Relaxed point defects in ThMo6Te8 (R-3)

Each is one defect in a periodic cell, named by the atoms that it adds and removes. Nearby atoms may have rearranged, and its site needn't be the most stable one. Unless it was free, the lattice is the bulk crystal's, which may come from another functional.

One Te vacancy (Mo24Te31Th4), relaxed in r2SCAN:
59
Lattice="0 11.7076 4.2445 10.1391 -5.8538 4.2445 10.1391 5.8538 -4.2445" pbc="T T T"
Th 10.139 5.854 -4.221
Te 8.388 2.703 -1.073
Te 13.743 5.912 -1.073
Te 8.286 8.946 -1.073
Mo 15.876 1.539 -1.011
Mo 5.775 1.555 -1.027
Mo 3.533 3.043 -1.011
Mo 13.644 3.047 -1.01
Mo 5.956 4.222 -1.01
Mo 16.044 4.224 -1.027
Mo 10.818 10.292 -1.01
Mo 8.598 11.782 -1.027
Mo 11.008 12.98 -1.011
Te 6.956 -0.259 1.019
Te 17.166 -0.257 1.044
Te 1.333 2.824 1.044
Te 11.469 2.893 1.003
Mo 9.314 4.663 0.996
Mo 11.582 5.734 0.996
Te 6.91 6.183 1.003
Te 17.024 6.154 1.019
Mo 9.521 7.163 0.996
Te 12.039 8.486 1.003
Te 6.437 11.667 1.019
Te 11.918 14.995 1.044
Te 5.084 2.929 1.199
Te 15.2 2.938 1.199
Te 10.133 11.695 1.199
Te 10.148 -0.009 3.046
Te 5.057 8.778 3.046
Te 15.212 8.793 3.046
Te 8.305 -3.245 3.221
Te 13.875 0.048 3.234
Te 8.242 3.195 3.229
Mo 10.809 4.456 3.244
Te 3.244 5.521 3.234
Te 13.391 5.54 3.229
Mo 8.594 5.973 3.244
Mo 11.015 7.133 3.244
Te 8.785 8.826 3.229
Te 18.936 8.814 3.221
Te 3.177 11.992 3.221
Te 13.299 11.992 3.234
Th 5.102 2.899 4.247
Th 15.217 2.969 4.247
Th 10.098 11.693 4.247
Mo 9.271 -1.307 5.254
Mo 11.692 -0.133 5.266
Mo 9.456 1.384 5.258
Te 12.042 2.625 5.268
Te 6.392 5.82 5.268
Mo 4.178 7.502 5.266
Mo 14.352 7.497 5.258
Mo 6.61 8.681 5.258
Mo 16.774 8.682 5.254
Te 11.983 9.116 5.268
Mo 4.372 10.186 5.254
Mo 14.547 10.192 5.266
Te 10.139 5.854 5.482
